Relaxed structures from a DFT study of these cases:
- a 2-atom Rh cluster on Rh(111)
- a single Rh adatom on Rh(111)
- a 3-atom Rh cluster on Rh(111)
- a 4-atom Rh cluster on Rh(111)
- a 5-atom Rh cluster on Rh(111)
- a 6-atom Rh cluster on Rh(111)

They can include metastable forms and reference structures, such as a clean host or a free molecule. Learned potentials proposed many of the starting structures, and made any amorphous part.

A slab (Rh65), relaxed in PBEsol with the first 32 atoms held:
65
Lattice="10.692 0 0 5.346 9.2596 0 0 0 25.047" pbc="T T F"
Rh 1.336 0.772 1.996
Rh 4.01 0.772 1.996
Rh 6.682 0.772 1.996
Rh 9.356 0.772 1.996
Rh 2.673 3.087 1.996
Rh 5.346 3.087 1.996
Rh 8.019 3.087 1.996
Rh 10.692 3.087 1.996
Rh 4.01 5.401 1.996
Rh 6.682 5.401 1.996
Rh 9.356 5.401 1.996
Rh 12.028 5.401 1.996
Rh 5.346 7.716 1.996
Rh 8.019 7.716 1.996
Rh 10.692 7.716 1.996
Rh 13.365 7.716 1.996
Rh 2.673 1.543 4.178
Rh 5.346 1.543 4.178
Rh 8.019 1.543 4.178
Rh 10.692 1.543 4.178
Rh 4.01 3.858 4.178
Rh 6.682 3.858 4.178
Rh 9.356 3.858 4.178
Rh 12.028 3.858 4.178
Rh 5.346 6.173 4.178
Rh 8.019 6.173 4.178
Rh 10.692 6.173 4.178
Rh 13.365 6.173 4.178
Rh 6.682 8.488 4.178
Rh 9.356 8.488 4.178
Rh 12.028 8.488 4.178
Rh 14.702 8.488 4.178
Rh 0.004 0.007 6.332
Rh 2.67 0.007 6.332
Rh 5.342 0.003 6.321
Rh 8.025 0.003 6.321
Rh 1.337 2.315 6.324
Rh 4.002 2.315 6.332
Rh 6.683 2.317 6.322
Rh 9.364 2.315 6.332
Rh 2.67 4.623 6.332
Rh 5.347 4.63 6.318
Rh 8.019 4.63 6.318
Rh 10.697 4.623 6.332
Rh 4.012 6.944 6.322
Rh 6.683 6.944 6.318
Rh 9.355 6.944 6.322
Rh 12.029 6.939 6.321
Rh 1.338 0.694 8.503
Rh 4.019 0.767 8.484
Rh 6.684 0.768 8.468
Rh 9.348 0.767 8.484
Rh 2.743 3.127 8.504
Rh 5.357 3.086 8.472
Rh 8.01 3.087 8.472
Rh 10.626 3.126 8.503
Rh 4.015 5.411 8.472
Rh 6.684 5.402 8.469
Rh 9.351 5.411 8.472
Rh 12.029 5.412 8.484
Rh 5.342 7.708 8.472
Rh 8.025 7.708 8.472
Rh 10.697 7.719 8.468
Rh 13.363 7.719 8.467
Rh 1.338 2.317 10.333

A slab (Rh65), relaxed in PBEsol with the first 32 atoms held:
65
Lattice="10.692 0 0 5.346 9.2596 0 0 0 25.047" pbc="T T F"
Rh 1.336 0.772 1.996
Rh 4.01 0.772 1.996
Rh 6.682 0.772 1.996
Rh 9.356 0.772 1.996
Rh 2.673 3.087 1.996
Rh 5.346 3.087 1.996
Rh 8.019 3.087 1.996
Rh 10.692 3.087 1.996
Rh 4.01 5.401 1.996
Rh 6.682 5.401 1.996
Rh 9.356 5.401 1.996
Rh 12.028 5.401 1.996
Rh 5.346 7.716 1.996
Rh 8.019 7.716 1.996
Rh 10.692 7.716 1.996
Rh 13.365 7.716 1.996
Rh 2.673 1.543 4.178
Rh 5.346 1.543 4.178
Rh 8.019 1.543 4.178
Rh 10.692 1.543 4.178
Rh 4.01 3.858 4.178
Rh 6.682 3.858 4.178
Rh 9.356 3.858 4.178
Rh 12.028 3.858 4.178
Rh 5.346 6.173 4.178
Rh 8.019 6.173 4.178
Rh 10.692 6.173 4.178
Rh 13.365 6.173 4.178
Rh 6.682 8.488 4.178
Rh 9.356 8.488 4.178
Rh 12.028 8.488 4.178
Rh 14.702 8.488 4.178
Rh 2.677 0.004 6.326
Rh 5.349 -0.001 6.324
Rh 8.018 -0.001 6.324
Rh 10.69 0.004 6.326
Rh 1.337 2.315 6.323
Rh 4.009 2.311 6.326
Rh 6.683 2.31 6.329
Rh 9.358 2.311 6.326
Rh 5.346 4.629 6.318
Rh 8.021 4.629 6.318
Rh 10.697 4.631 6.326
Rh 13.362 4.631 6.325
Rh 6.683 6.947 6.318
Rh 9.361 6.948 6.329
Rh 12.03 6.947 6.324
Rh 14.698 6.948 6.329
Rh 1.338 0.771 8.471
Rh 4.002 0.777 8.488
Rh 6.684 0.805 8.514
Rh 9.365 0.777 8.488
Rh 2.674 3.087 8.47
Rh 5.349 3.089 8.469
Rh 8.017 3.089 8.469
Rh 10.692 3.088 8.471
Rh 4.013 5.403 8.469
Rh 6.684 5.402 8.465
Rh 9.354 5.404 8.469
Rh 12.03 5.392 8.488
Rh 5.347 7.714 8.469
Rh 8.02 7.714 8.469
Rh 10.665 7.701 8.512
Rh 13.395 7.701 8.514
Rh 12.029 8.488 10.403

A slab (Rh65, net moment 1.6 μB), relaxed in r2SCAN+rVV10 with the first 32 atoms held:
65
Lattice="10.7147 0 0 5.3573 9.2792 0 0 0 25.1" pbc="T T F"
Rh 1.339 0.774 2
Rh 4.019 0.774 2
Rh 6.696 0.774 2
Rh 9.376 0.774 2
Rh 2.679 3.093 2
Rh 5.357 3.093 2
Rh 8.036 3.093 2
Rh 10.715 3.093 2
Rh 4.019 5.412 2
Rh 6.696 5.412 2
Rh 9.376 5.412 2
Rh 12.054 5.412 2
Rh 5.357 7.732 2
Rh 8.036 7.732 2
Rh 10.715 7.732 2
Rh 13.393 7.732 2
Rh 2.679 1.546 4.187
Rh 5.357 1.546 4.187
Rh 8.036 1.546 4.187
Rh 10.715 1.546 4.187
Rh 4.019 3.866 4.187
Rh 6.696 3.866 4.187
Rh 9.376 3.866 4.187
Rh 12.054 3.866 4.187
Rh 5.357 6.186 4.187
Rh 8.036 6.186 4.187
Rh 10.715 6.186 4.187
Rh 13.393 6.186 4.187
Rh 6.696 8.506 4.187
Rh 9.376 8.506 4.187
Rh 12.054 8.506 4.187
Rh 14.733 8.506 4.187
Rh 2.676 0.007 6.346
Rh 5.352 0.003 6.341
Rh 8.042 0.003 6.341
Rh 10.717 0.007 6.346
Rh 1.339 2.32 6.342
Rh 4.01 2.318 6.346
Rh 6.697 2.321 6.341
Rh 9.383 2.318 6.346
Rh 5.357 4.639 6.337
Rh 8.037 4.639 6.337
Rh 10.72 4.633 6.346
Rh 13.388 4.633 6.346
Rh 4.019 6.958 6.341
Rh 6.697 6.96 6.337
Rh 9.374 6.958 6.341
Rh 12.054 6.953 6.341
Rh 1.339 0.694 8.53
Rh 4.027 0.768 8.51
Rh 6.697 0.771 8.499
Rh 9.367 0.768 8.51
Rh 2.747 3.132 8.529
Rh 5.367 3.092 8.502
Rh 8.026 3.092 8.502
Rh 10.646 3.132 8.53
Rh 4.022 5.422 8.502
Rh 6.697 5.413 8.498
Rh 9.371 5.422 8.502
Rh 12.054 5.422 8.51
Rh 5.351 7.724 8.502
Rh 8.042 7.724 8.502
Rh 10.717 7.734 8.498
Rh 13.391 7.734 8.499
Rh 1.34 2.32 10.377

A slab (Rh65), relaxed in RPBE with the first 32 atoms held:
65
Lattice="10.9002 0 0 5.4501 9.4399 0 0 0 25.5347" pbc="T T F"
Rh 1.362 0.787 2.035
Rh 4.088 0.787 2.035
Rh 6.812 0.787 2.035
Rh 9.538 0.787 2.035
Rh 2.725 3.147 2.035
Rh 5.45 3.147 2.035
Rh 8.175 3.147 2.035
Rh 10.9 3.147 2.035
Rh 4.088 5.506 2.035
Rh 6.812 5.506 2.035
Rh 9.538 5.506 2.035
Rh 12.262 5.506 2.035
Rh 5.45 7.866 2.035
Rh 8.175 7.866 2.035
Rh 10.9 7.866 2.035
Rh 13.625 7.866 2.035
Rh 2.725 1.573 4.259
Rh 5.45 1.573 4.259
Rh 8.175 1.573 4.259
Rh 10.9 1.573 4.259
Rh 4.088 3.933 4.259
Rh 6.812 3.933 4.259
Rh 9.538 3.933 4.259
Rh 12.262 3.933 4.259
Rh 5.45 6.293 4.259
Rh 8.175 6.293 4.259
Rh 10.9 6.293 4.259
Rh 13.625 6.293 4.259
Rh 6.812 8.653 4.259
Rh 9.538 8.653 4.259
Rh 12.262 8.653 4.259
Rh 14.988 8.653 4.259
Rh 5.444 0.003 6.438
Rh 8.181 0.003 6.438
Rh 1.362 2.36 6.439
Rh 6.812 2.361 6.441
Rh 5.45 4.72 6.436
Rh 8.175 4.72 6.436
Rh 4.089 7.079 6.441
Rh 6.812 7.08 6.436
Rh 9.536 7.079 6.441
Rh 12.263 7.073 6.438
Rh 0.005 0.008 6.451
Rh 2.72 0.008 6.451
Rh 4.078 2.36 6.451
Rh 9.547 2.36 6.451
Rh 2.72 4.712 6.451
Rh 10.905 4.712 6.451
Rh 4.097 0.781 8.645
Rh 6.812 0.782 8.629
Rh 9.528 0.781 8.645
Rh 5.46 3.146 8.632
Rh 8.165 3.146 8.631
Rh 4.092 5.515 8.632
Rh 6.813 5.506 8.631
Rh 9.534 5.515 8.632
Rh 12.263 5.517 8.645
Rh 5.445 7.858 8.632
Rh 8.18 7.859 8.632
Rh 10.904 7.869 8.628
Rh 13.621 7.868 8.629
Rh 1.362 0.714 8.672
Rh 2.788 3.183 8.671
Rh 10.837 3.183 8.672
Rh 1.363 2.36 10.552

A slab (Rh66), relaxed in PBEsol with the first 32 atoms held:
66
Lattice="10.692 0 0 5.346 9.2596 0 0 0 25.047" pbc="T T F"
Rh 1.336 0.772 1.996
Rh 4.01 0.772 1.996
Rh 6.682 0.772 1.996
Rh 9.356 0.772 1.996
Rh 2.673 3.087 1.996
Rh 5.346 3.087 1.996
Rh 8.019 3.087 1.996
Rh 10.692 3.087 1.996
Rh 4.01 5.401 1.996
Rh 6.682 5.401 1.996
Rh 9.356 5.401 1.996
Rh 12.028 5.401 1.996
Rh 5.346 7.716 1.996
Rh 8.019 7.716 1.996
Rh 10.692 7.716 1.996
Rh 13.365 7.716 1.996
Rh 2.673 1.543 4.178
Rh 5.346 1.543 4.178
Rh 8.019 1.543 4.178
Rh 10.692 1.543 4.178
Rh 4.01 3.858 4.178
Rh 6.682 3.858 4.178
Rh 9.356 3.858 4.178
Rh 12.028 3.858 4.178
Rh 5.346 6.173 4.178
Rh 8.019 6.173 4.178
Rh 10.692 6.173 4.178
Rh 13.365 6.173 4.178
Rh 6.682 8.488 4.178
Rh 9.356 8.488 4.178
Rh 12.028 8.488 4.178
Rh 14.702 8.488 4.178
Rh 2.663 0.005 6.344
Rh 10.691 0.005 6.325
Rh 3.999 2.316 6.333
Rh 6.682 2.318 6.32
Rh 9.357 2.316 6.325
Rh 12.028 2.319 6.322
Rh 5.349 4.633 6.319
Rh 8.023 4.626 6.325
Rh 10.695 4.627 6.322
Rh 13.362 4.628 6.34
Rh 4.014 6.946 6.319
Rh 6.685 6.946 6.32
Rh 9.354 6.933 6.344
Rh 12.025 6.934 6.333
Rh 10.685 9.255 6.326
Rh 13.367 9.258 6.32
Rh 1.336 0.743 8.519
Rh 4.016 0.769 8.49
Rh 6.679 0.769 8.467
Rh 9.336 0.757 8.479
Rh 2.74 3.116 8.504
Rh 5.356 3.088 8.469
Rh 7.997 3.076 8.479
Rh 10.638 3.055 8.475
Rh 4.03 5.413 8.47
Rh 6.689 5.406 8.472
Rh 9.331 5.415 8.519
Rh 12.088 5.445 8.504
Rh 5.353 7.719 8.472
Rh 8.02 7.717 8.482
Rh 10.693 7.723 8.49
Rh 13.371 7.724 8.469
Rh 12.079 2.471 10.43
Rh 10.852 4.595 10.431

A slab (Rh66), relaxed in PBEsol with the first 32 atoms held:
66
Lattice="10.692 0 0 5.346 9.2596 0 0 0 25.047" pbc="T T F"
Rh 1.336 0.772 1.996
Rh 4.01 0.772 1.996
Rh 6.682 0.772 1.996
Rh 9.356 0.772 1.996
Rh 2.673 3.087 1.996
Rh 5.346 3.087 1.996
Rh 8.019 3.087 1.996
Rh 10.692 3.087 1.996
Rh 4.01 5.401 1.996
Rh 6.682 5.401 1.996
Rh 9.356 5.401 1.996
Rh 12.028 5.401 1.996
Rh 5.346 7.716 1.996
Rh 8.019 7.716 1.996
Rh 10.692 7.716 1.996
Rh 13.365 7.716 1.996
Rh 2.673 1.543 4.178
Rh 5.346 1.543 4.178
Rh 8.019 1.543 4.178
Rh 10.692 1.543 4.178
Rh 4.01 3.858 4.178
Rh 6.682 3.858 4.178
Rh 9.356 3.858 4.178
Rh 12.028 3.858 4.178
Rh 5.346 6.173 4.178
Rh 8.019 6.173 4.178
Rh 10.692 6.173 4.178
Rh 13.365 6.173 4.178
Rh 6.682 8.488 4.178
Rh 9.356 8.488 4.178
Rh 12.028 8.488 4.178
Rh 14.702 8.488 4.178
Rh 0.005 0.005 6.329
Rh 2.672 0.005 6.329
Rh 5.34 0.011 6.337
Rh 8.027 0.011 6.337
Rh 4.007 2.319 6.331
Rh 6.684 2.319 6.33
Rh 9.361 2.319 6.331
Rh 12.03 2.322 6.318
Rh 2.675 4.621 6.33
Rh 5.349 4.623 6.326
Rh 8.019 4.623 6.326
Rh 10.693 4.622 6.33
Rh 4.012 6.942 6.32
Rh 6.684 6.941 6.328
Rh 9.356 6.942 6.32
Rh 12.03 6.944 6.318
Rh 1.338 0.705 8.48
Rh 4.018 0.745 8.521
Rh 9.351 0.745 8.521
Rh 6.685 0.766 8.476
Rh 2.68 3.125 8.519
Rh 5.353 3.082 8.49
Rh 8.016 3.083 8.49
Rh 10.69 3.126 8.519
Rh 4.007 5.397 8.468
Rh 6.684 5.397 8.472
Rh 9.361 5.397 8.469
Rh 12.03 5.405 8.468
Rh 5.339 7.689 8.48
Rh 8.029 7.689 8.48
Rh 10.697 7.715 8.468
Rh 13.364 7.715 8.468
Rh 2.57 1.65 10.46
Rh 10.798 1.651 10.461

A slab (Rh66, net moment 1.7 μB), relaxed in PBEsol with the first 32 atoms held:
66
Lattice="10.692 0 0 5.346 9.2596 0 0 0 25.047" pbc="T T F"
Rh 1.336 0.772 1.996
Rh 4.01 0.772 1.996
Rh 6.682 0.772 1.996
Rh 9.356 0.772 1.996
Rh 2.673 3.087 1.996
Rh 5.346 3.087 1.996
Rh 8.019 3.087 1.996
Rh 10.692 3.087 1.996
Rh 4.01 5.401 1.996
Rh 6.682 5.401 1.996
Rh 9.356 5.401 1.996
Rh 12.028 5.401 1.996
Rh 5.346 7.716 1.996
Rh 8.019 7.716 1.996
Rh 10.692 7.716 1.996
Rh 13.365 7.716 1.996
Rh 2.673 1.543 4.178
Rh 5.346 1.543 4.178
Rh 8.019 1.543 4.178
Rh 10.692 1.543 4.178
Rh 4.01 3.858 4.178
Rh 6.682 3.858 4.178
Rh 9.356 3.858 4.178
Rh 12.028 3.858 4.178
Rh 5.346 6.173 4.178
Rh 8.019 6.173 4.178
Rh 10.692 6.173 4.178
Rh 13.365 6.173 4.178
Rh 6.682 8.488 4.178
Rh 9.356 8.488 4.178
Rh 12.028 8.488 4.178
Rh 14.702 8.488 4.178
Rh 0.001 -0.001 6.319
Rh 1.336 2.314 6.322
Rh 4.01 2.307 6.322
Rh 6.683 2.314 6.32
Rh 9.356 2.313 6.318
Rh 5.353 4.634 6.322
Rh 8.023 4.638 6.331
Rh 10.689 4.637 6.331
Rh 13.357 4.634 6.324
Rh 4.01 6.946 6.322
Rh 6.692 6.942 6.33
Rh 9.356 6.943 6.334
Rh 12.02 6.942 6.33
Rh 8.026 9.249 6.335
Rh 10.686 9.25 6.334
Rh 13.365 9.259 6.318
Rh 1.331 0.784 8.472
Rh 4.01 0.789 8.486
Rh 6.69 0.787 8.472
Rh 9.357 0.771 8.47
Rh 2.678 3.089 8.469
Rh 5.343 3.089 8.468
Rh 8.01 3.072 8.469
Rh 10.701 3.072 8.472
Rh 9.354 5.3 8.495
Rh 4.01 5.398 8.469
Rh 6.667 5.391 8.481
Rh 12.042 5.392 8.487
Rh 5.332 7.714 8.472
Rh 13.384 7.714 8.472
Rh 7.931 7.771 8.514
Rh 10.787 7.778 8.504
Rh 9.385 6.935 10.285
Rh 9.575 6.12 12.329

A slab (Rh66, net moment 1.7 μB), relaxed in r2SCAN+rVV10 with the first 32 atoms held:
66
Lattice="10.7147 0 0 5.3573 9.2792 0 0 0 25.1" pbc="T T F"
Rh 1.339 0.774 2
Rh 4.019 0.774 2
Rh 6.696 0.774 2
Rh 9.376 0.774 2
Rh 2.679 3.093 2
Rh 5.357 3.093 2
Rh 8.036 3.093 2
Rh 10.715 3.093 2
Rh 4.019 5.412 2
Rh 6.696 5.412 2
Rh 9.376 5.412 2
Rh 12.054 5.412 2
Rh 5.357 7.732 2
Rh 8.036 7.732 2
Rh 10.715 7.732 2
Rh 13.393 7.732 2
Rh 2.679 1.546 4.187
Rh 5.357 1.546 4.187
Rh 8.036 1.546 4.187
Rh 10.715 1.546 4.187
Rh 4.019 3.866 4.187
Rh 6.696 3.866 4.187
Rh 9.376 3.866 4.187
Rh 12.054 3.866 4.187
Rh 5.357 6.186 4.187
Rh 8.036 6.186 4.187
Rh 10.715 6.186 4.187
Rh 13.393 6.186 4.187
Rh 6.696 8.506 4.187
Rh 9.376 8.506 4.187
Rh 12.054 8.506 4.187
Rh 14.733 8.506 4.187
Rh 0.002 0.003 6.34
Rh 2.676 0.002 6.34
Rh 5.353 0.005 6.348
Rh 8.04 0.005 6.347
Rh 1.339 2.318 6.328
Rh 4.013 2.319 6.344
Rh 6.696 2.32 6.349
Rh 9.38 2.319 6.344
Rh 2.678 4.628 6.347
Rh 5.357 4.632 6.343
Rh 8.035 4.632 6.343
Rh 10.715 4.629 6.348
Rh 4.019 6.955 6.339
Rh 6.696 6.958 6.347
Rh 9.374 6.955 6.339
Rh 12.054 6.957 6.339
Rh 1.339 0.705 8.508
Rh 4.029 0.749 8.54
Rh 9.364 0.749 8.54
Rh 6.696 0.768 8.503
Rh 2.682 3.127 8.544
Rh 5.365 3.088 8.514
Rh 8.028 3.088 8.514
Rh 10.711 3.127 8.544
Rh 4.015 5.41 8.498
Rh 6.696 5.406 8.501
Rh 9.378 5.41 8.498
Rh 12.054 5.417 8.496
Rh 5.351 7.71 8.506
Rh 8.042 7.71 8.506
Rh 10.715 7.733 8.499
Rh 13.392 7.733 8.499
Rh 2.579 1.664 10.514
Rh 10.814 1.664 10.513

A slab (Rh66, net moment 1.6 μB), relaxed in RPBE with the first 32 atoms held:
66
Lattice="10.9002 0 0 5.4501 9.4399 0 0 0 25.5347" pbc="T T F"
Rh 1.362 0.787 2.035
Rh 4.088 0.787 2.035
Rh 6.812 0.787 2.035
Rh 9.538 0.787 2.035
Rh 2.725 3.147 2.035
Rh 5.45 3.147 2.035
Rh 8.175 3.147 2.035
Rh 10.9 3.147 2.035
Rh 4.088 5.506 2.035
Rh 6.812 5.506 2.035
Rh 9.538 5.506 2.035
Rh 12.262 5.506 2.035
Rh 5.45 7.866 2.035
Rh 8.175 7.866 2.035
Rh 10.9 7.866 2.035
Rh 13.625 7.866 2.035
Rh 2.725 1.573 4.259
Rh 5.45 1.573 4.259
Rh 8.175 1.573 4.259
Rh 10.9 1.573 4.259
Rh 4.088 3.933 4.259
Rh 6.812 3.933 4.259
Rh 9.538 3.933 4.259
Rh 12.262 3.933 4.259
Rh 5.45 6.293 4.259
Rh 8.175 6.293 4.259
Rh 10.9 6.293 4.259
Rh 13.625 6.293 4.259
Rh 6.812 8.653 4.259
Rh 9.538 8.653 4.259
Rh 12.262 8.653 4.259
Rh 14.988 8.653 4.259
Rh 0.005 0.006 6.449
Rh 2.719 0.006 6.449
Rh 4.082 2.363 6.448
Rh 6.812 2.362 6.448
Rh 9.542 2.363 6.448
Rh 12.262 2.365 6.435
Rh 2.725 4.708 6.45
Rh 5.45 4.712 6.443
Rh 8.174 4.712 6.443
Rh 4.088 7.076 6.438
Rh 6.812 7.076 6.445
Rh 9.537 7.076 6.438
Rh 12.262 7.078 6.436
Rh 5.441 0.01 6.457
Rh 8.183 0.01 6.457
Rh 10.899 4.708 6.45
Rh 6.812 0.78 8.637
Rh 5.457 3.141 8.649
Rh 8.168 3.141 8.649
Rh 4.083 5.5 8.629
Rh 6.812 5.5 8.633
Rh 9.542 5.499 8.629
Rh 12.263 5.507 8.63
Rh 5.441 7.837 8.639
Rh 8.184 7.837 8.639
Rh 10.903 7.863 8.628
Rh 13.622 7.863 8.628
Rh 1.362 0.72 8.655
Rh 4.092 0.758 8.686
Rh 9.532 0.758 8.686
Rh 2.73 3.181 8.685
Rh 10.895 3.181 8.685
Rh 2.621 1.688 10.677
Rh 11.003 1.687 10.677

A slab (Rh66, net moment 4.8 μB), relaxed in r2SCAN+rVV10 with the first 32 atoms held:
66
Lattice="10.7147 0 0 5.3573 9.2792 0 0 0 25.1" pbc="T T F"
Rh 1.339 0.774 2
Rh 4.019 0.774 2
Rh 6.696 0.774 2
Rh 9.376 0.774 2
Rh 2.679 3.093 2
Rh 5.357 3.093 2
Rh 8.036 3.093 2
Rh 10.715 3.093 2
Rh 4.019 5.412 2
Rh 6.696 5.412 2
Rh 9.376 5.412 2
Rh 12.054 5.412 2
Rh 5.357 7.732 2
Rh 8.036 7.732 2
Rh 10.715 7.732 2
Rh 13.393 7.732 2
Rh 2.679 1.546 4.187
Rh 5.357 1.546 4.187
Rh 8.036 1.546 4.187
Rh 10.715 1.546 4.187
Rh 4.019 3.866 4.187
Rh 6.696 3.866 4.187
Rh 9.376 3.866 4.187
Rh 12.054 3.866 4.187
Rh 5.357 6.186 4.187
Rh 8.036 6.186 4.187
Rh 10.715 6.186 4.187
Rh 13.393 6.186 4.187
Rh 6.696 8.506 4.187
Rh 9.376 8.506 4.187
Rh 12.054 8.506 4.187
Rh 14.733 8.506 4.187
Rh 5.358 0 6.337
Rh 1.338 2.317 6.339
Rh 4.016 2.32 6.34
Rh 6.699 2.32 6.34
Rh 9.377 2.317 6.339
Rh 5.357 4.648 6.344
Rh 8.041 4.646 6.347
Rh 10.715 4.642 6.349
Rh 13.388 4.645 6.347
Rh 9.378 6.958 6.33
Rh 12.051 6.958 6.332
Rh 5.357 9.277 6.338
Rh 8.039 9.277 6.341
Rh 13.39 9.277 6.34
Rh 6.703 6.965 6.357
Rh 14.727 6.964 6.356
Rh 1.341 0.77 8.498
Rh 4.016 0.794 8.502
Rh 6.699 0.795 8.502
Rh 9.374 0.77 8.498
Rh 2.681 3.09 8.498
Rh 5.358 3.101 8.498
Rh 8.033 3.091 8.498
Rh 10.714 3.076 8.5
Rh 4.02 5.412 8.512
Rh 6.693 5.413 8.512
Rh 9.375 5.359 8.524
Rh 12.054 5.357 8.523
Rh 5.356 7.733 8.506
Rh 8.02 7.746 8.535
Rh 13.411 7.748 8.537
Rh 10.713 7.792 8.491
Rh 9.488 6.826 10.498
Rh 11.944 6.826 10.496

A slab (Rh66, net moment 2.4 μB), relaxed in RPBE with the first 32 atoms held:
66
Lattice="10.9002 0 0 5.4501 9.4399 0 0 0 25.5347" pbc="T T F"
Rh 1.362 0.787 2.035
Rh 4.088 0.787 2.035
Rh 6.812 0.787 2.035
Rh 9.538 0.787 2.035
Rh 2.725 3.147 2.035
Rh 5.45 3.147 2.035
Rh 8.175 3.147 2.035
Rh 10.9 3.147 2.035
Rh 4.088 5.506 2.035
Rh 6.812 5.506 2.035
Rh 9.538 5.506 2.035
Rh 12.262 5.506 2.035
Rh 5.45 7.866 2.035
Rh 8.175 7.866 2.035
Rh 10.9 7.866 2.035
Rh 13.625 7.866 2.035
Rh 2.725 1.573 4.259
Rh 5.45 1.573 4.259
Rh 8.175 1.573 4.259
Rh 10.9 1.573 4.259
Rh 4.088 3.933 4.259
Rh 6.812 3.933 4.259
Rh 9.538 3.933 4.259
Rh 12.262 3.933 4.259
Rh 5.45 6.293 4.259
Rh 8.175 6.293 4.259
Rh 10.9 6.293 4.259
Rh 13.625 6.293 4.259
Rh 6.812 8.653 4.259
Rh 9.538 8.653 4.259
Rh 12.262 8.653 4.259
Rh 14.988 8.653 4.259
Rh 1.361 2.358 6.44
Rh 4.087 2.351 6.439
Rh 6.814 2.359 6.438
Rh 9.537 2.359 6.436
Rh 5.458 4.724 6.439
Rh 13.616 4.724 6.441
Rh 4.088 7.081 6.441
Rh 6.822 7.078 6.447
Rh 9.538 7.079 6.444
Rh 12.254 7.077 6.446
Rh 5.45 9.439 6.437
Rh 13.625 9.438 6.436
Rh 8.181 4.729 6.45
Rh 10.894 4.728 6.451
Rh 8.18 9.428 6.454
Rh 10.894 9.428 6.452
Rh 1.356 0.798 8.633
Rh 4.087 0.801 8.645
Rh 6.82 0.801 8.631
Rh 9.537 0.787 8.629
Rh 2.729 3.147 8.629
Rh 5.446 3.149 8.628
Rh 8.166 3.136 8.631
Rh 10.906 3.136 8.632
Rh 4.088 5.502 8.629
Rh 6.795 5.496 8.645
Rh 12.277 5.496 8.645
Rh 5.436 7.864 8.634
Rh 13.642 7.864 8.633
Rh 9.538 5.429 8.66
Rh 8.095 7.915 8.677
Rh 10.986 7.919 8.67
Rh 9.554 7.085 10.524
Rh 9.646 6.197 12.614

A slab (Rh67, net moment 2.2 μB), relaxed in PBEsol with the first 32 atoms held:
67
Lattice="10.692 0 0 5.346 9.2596 0 0 0 25.047" pbc="T T F"
Rh 1.336 0.772 1.996
Rh 4.01 0.772 1.996
Rh 6.682 0.772 1.996
Rh 9.356 0.772 1.996
Rh 2.673 3.087 1.996
Rh 5.346 3.087 1.996
Rh 8.019 3.087 1.996
Rh 10.692 3.087 1.996
Rh 4.01 5.401 1.996
Rh 6.682 5.401 1.996
Rh 9.356 5.401 1.996
Rh 12.028 5.401 1.996
Rh 5.346 7.716 1.996
Rh 8.019 7.716 1.996
Rh 10.692 7.716 1.996
Rh 13.365 7.716 1.996
Rh 2.673 1.543 4.178
Rh 5.346 1.543 4.178
Rh 8.019 1.543 4.178
Rh 10.692 1.543 4.178
Rh 4.01 3.858 4.178
Rh 6.682 3.858 4.178
Rh 9.356 3.858 4.178
Rh 12.028 3.858 4.178
Rh 5.346 6.173 4.178
Rh 8.019 6.173 4.178
Rh 10.692 6.173 4.178
Rh 13.365 6.173 4.178
Rh 6.682 8.488 4.178
Rh 9.356 8.488 4.178
Rh 12.028 8.488 4.178
Rh 14.702 8.488 4.178
Rh 0.006 0.004 6.335
Rh 2.67 0.004 6.335
Rh 5.341 0.004 6.333
Rh 8.026 0.004 6.333
Rh 1.338 2.316 6.316
Rh 4.005 2.318 6.335
Rh 6.684 2.32 6.323
Rh 9.363 2.318 6.335
Rh 2.673 4.624 6.335
Rh 5.347 4.63 6.331
Rh 8.021 4.63 6.331
Rh 10.694 4.625 6.335
Rh 4.014 6.943 6.323
Rh 6.684 6.946 6.331
Rh 9.354 6.943 6.323
Rh 12.03 6.939 6.333
Rh 1.339 0.719 8.491
Rh 4.03 0.761 8.525
Rh 6.685 0.77 8.474
Rh 9.339 0.762 8.525
Rh 2.721 3.114 8.491
Rh 5.36 3.087 8.485
Rh 8.008 3.088 8.485
Rh 10.648 3.114 8.491
Rh 4.018 5.413 8.485
Rh 6.684 5.402 8.475
Rh 9.35 5.414 8.485
Rh 12.03 5.424 8.525
Rh 5.342 7.706 8.485
Rh 8.027 7.705 8.485
Rh 10.697 7.719 8.474
Rh 13.365 7.719 8.474
Rh 2.61 1.581 10.501
Rh 10.759 1.582 10.502
Rh 12.03 3.785 10.5

A slab (Rh67, net moment 2.6 μB), relaxed in PBEsol with the first 32 atoms held:
67
Lattice="10.692 0 0 5.346 9.2596 0 0 0 25.047" pbc="T T F"
Rh 1.336 0.772 1.996
Rh 4.01 0.772 1.996
Rh 6.682 0.772 1.996
Rh 9.356 0.772 1.996
Rh 2.673 3.087 1.996
Rh 5.346 3.087 1.996
Rh 8.019 3.087 1.996
Rh 10.692 3.087 1.996
Rh 4.01 5.401 1.996
Rh 6.682 5.401 1.996
Rh 9.356 5.401 1.996
Rh 12.028 5.401 1.996
Rh 5.346 7.716 1.996
Rh 8.019 7.716 1.996
Rh 10.692 7.716 1.996
Rh 13.365 7.716 1.996
Rh 2.673 1.543 4.178
Rh 5.346 1.543 4.178
Rh 8.019 1.543 4.178
Rh 10.692 1.543 4.178
Rh 4.01 3.858 4.178
Rh 6.682 3.858 4.178
Rh 9.356 3.858 4.178
Rh 12.028 3.858 4.178
Rh 5.346 6.173 4.178
Rh 8.019 6.173 4.178
Rh 10.692 6.173 4.178
Rh 13.365 6.173 4.178
Rh 6.682 8.488 4.178
Rh 9.356 8.488 4.178
Rh 12.028 8.488 4.178
Rh 14.702 8.488 4.178
Rh 8.019 0 6.323
Rh 4.014 2.312 6.322
Rh 6.686 2.317 6.333
Rh 9.352 2.317 6.333
Rh 12.023 2.312 6.322
Rh 5.351 4.632 6.329
Rh 8.019 4.633 6.332
Rh 10.687 4.632 6.329
Rh 13.365 4.636 6.322
Rh 4.013 6.946 6.333
Rh 6.685 6.943 6.332
Rh 9.353 6.943 6.332
Rh 12.024 6.946 6.333
Rh 5.347 9.255 6.333
Rh 8.019 9.254 6.328
Rh 10.691 9.255 6.333
Rh 1.332 0.788 8.483
Rh 4.013 0.789 8.483
Rh 6.686 0.769 8.482
Rh 9.352 0.769 8.482
Rh 8.019 3.048 8.521
Rh 2.673 3.086 8.468
Rh 5.333 3.074 8.483
Rh 10.705 3.075 8.483
Rh 3.993 5.396 8.483
Rh 6.63 5.371 8.48
Rh 9.408 5.371 8.48
Rh 12.045 5.396 8.483
Rh 5.312 7.735 8.521
Rh 10.725 7.735 8.521
Rh 13.365 7.72 8.482
Rh 8.019 7.777 8.48
Rh 8.018 4.702 10.478
Rh 6.745 6.908 10.477
Rh 9.291 6.908 10.479
